Relaxed surfaces of YHf3N4 (Pm-3m)

Miller indices refer to the conventional cell with roughly a = 4.6 Å. A slab's termination, or an adsorbate's site, needn't be the most stable one. Unless it was free, the lattice is the bulk crystal's, which may come from another functional.

A (100) slab with N added as an adsorbate (12 Hf, 17 N and 4 Y atoms), relaxed in RPBE with the first 16 atoms held:
33
Lattice="4.6525 4.6525 0 -4.6525 4.6525 0 0 0 22.2788" pbc="T T F"
N 0 0 6.277
N 0 4.653 6.277
N -2.326 2.326 6.403
N 2.326 2.326 6.403
Hf 0 2.326 6.536
Hf -2.326 4.653 6.536
Hf 2.326 4.653 6.536
Hf 0 6.979 6.536
Y 0 0 8.726
Hf -2.326 2.326 8.726
N 0 2.326 8.726
Hf 2.326 2.326 8.726
N -2.326 4.653 8.726
Y 0 4.653 8.726
N 2.326 4.653 8.726
N 0 6.979 8.726
N 0.001 0.001 11.097
N -2.306 2.346 11.055
Hf 0.043 2.3 11.052
N 2.326 2.326 11.104
N -0.011 4.642 11.149
Hf 2.348 4.615 11.061
Hf -2.353 4.696 11.052
Hf -0.038 7 11.061
Hf -2.297 2.356 13.136
N 2.294 4.824 13.155
N 0.172 6.947 13.155
N -0.055 2.31 13.335
N -2.342 4.597 13.335
Hf 2.237 2.237 13.521
Y 0.025 4.677 13.631
Y 4.409 4.409 14.016
N 3.007 3.007 15.108

A (100) slab with N added as an adsorbate (12 Hf, 17 N and 4 Y atoms), relaxed in RPBE with the first 16 atoms held:
33
Lattice="4.6525 4.6525 0 -4.6525 4.6525 0 0 0 22.2788" pbc="T T F"
N 0 0 6.277
N 0 4.653 6.277
N -2.326 2.326 6.403
N 2.326 2.326 6.403
Hf 0 2.326 6.536
Hf -2.326 4.653 6.536
Hf 2.326 4.653 6.536
Hf 0 6.979 6.536
Y 0 0 8.726
Hf -2.326 2.326 8.726
N 0 2.326 8.726
Hf 2.326 2.326 8.726
N -2.326 4.653 8.726
Y 0 4.653 8.726
N 2.326 4.653 8.726
N 0 6.979 8.726
Hf -0.032 2.326 11
Hf -2.336 4.639 11.01
Hf 2.317 4.666 11.01
Hf 0.016 6.979 10.995
N 0.002 4.662 11.144
N -2.324 6.979 11.067
N 2.312 6.979 11.104
N 0.002 9.295 11.144
N 0.059 2.326 13.13
Hf -2.233 6.979 13.144
N 2.313 4.608 13.266
N -2.34 4.697 13.266
Hf 2.31 6.979 13.282
N 0.022 6.979 13.371
Y -0.019 0.061 13.583
Y -0.019 4.591 13.583
N -0.517 2.326 14.499

A (100) slab with N added as an adsorbate (12 Hf, 17 N and 4 Y atoms), relaxed in RPBE with the first 16 atoms held:
33
Lattice="4.6525 4.6525 0 -4.6525 4.6525 0 0 0 22.2788" pbc="T T F"
N 0 0 6.277
N 0 4.653 6.277
N -2.326 2.326 6.403
N 2.326 2.326 6.403
Hf 0 2.326 6.536
Hf -2.326 4.653 6.536
Hf 2.326 4.653 6.536
Hf 0 6.979 6.536
Y 0 0 8.726
Hf -2.326 2.326 8.726
N 0 2.326 8.726
Hf 2.326 2.326 8.726
N -2.326 4.653 8.726
Y 0 4.653 8.726
N 2.326 4.653 8.726
N 0 6.979 8.726
N 2.326 2.326 11.034
N -2.326 2.326 11.07
Hf 0.051 2.326 11.062
Hf 2.326 4.601 11.062
Hf -2.326 4.704 11.062
Hf -0.051 6.979 11.062
N 0 0 11.157
N 0 4.653 11.157
Hf -2.326 2.326 13.143
N -0.1 2.326 13.246
N -2.326 4.553 13.246
N 2.326 4.753 13.246
N 0.1 6.979 13.246
Hf 2.326 2.326 13.573
Y 0 0 13.703
Y 0 4.653 13.703
N 2.326 2.326 15.433

A (100) slab (12 Hf, 16 N and 4 Y atoms), relaxed in RPBE with the first 16 atoms held:
32
Lattice="4.6525 4.6525 0 -4.6525 4.6525 0 0 0 22.2788" pbc="T T F"
N 0 0 6.277
N 0 4.653 6.277
N -2.326 2.326 6.403
N 2.326 2.326 6.403
Hf 0 2.326 6.536
Hf -2.326 4.653 6.536
Hf 2.326 4.653 6.536
Hf 0 6.979 6.536
Y 0 0 8.726
Hf -2.326 2.326 8.726
N 0 2.326 8.726
Hf 2.326 2.326 8.726
N -2.326 4.653 8.726
Y 0 4.653 8.726
N 2.326 4.653 8.726
N 0 6.979 8.726
Hf 0 2.326 11.009
Hf -2.327 4.653 11.009
Hf 2.326 4.652 11.009
Hf 0 6.979 11.009
N 0 0 11.149
N -2.326 2.326 11.064
N 2.326 2.326 11.066
N 0 4.652 11.149
Hf -2.326 2.326 13.172
Hf 2.326 2.326 13.174
N -0.001 2.326 13.289
N -2.326 4.652 13.289
N 2.326 4.653 13.289
N 0 6.979 13.289
Y 0 0 13.511
Y 0 4.652 13.512
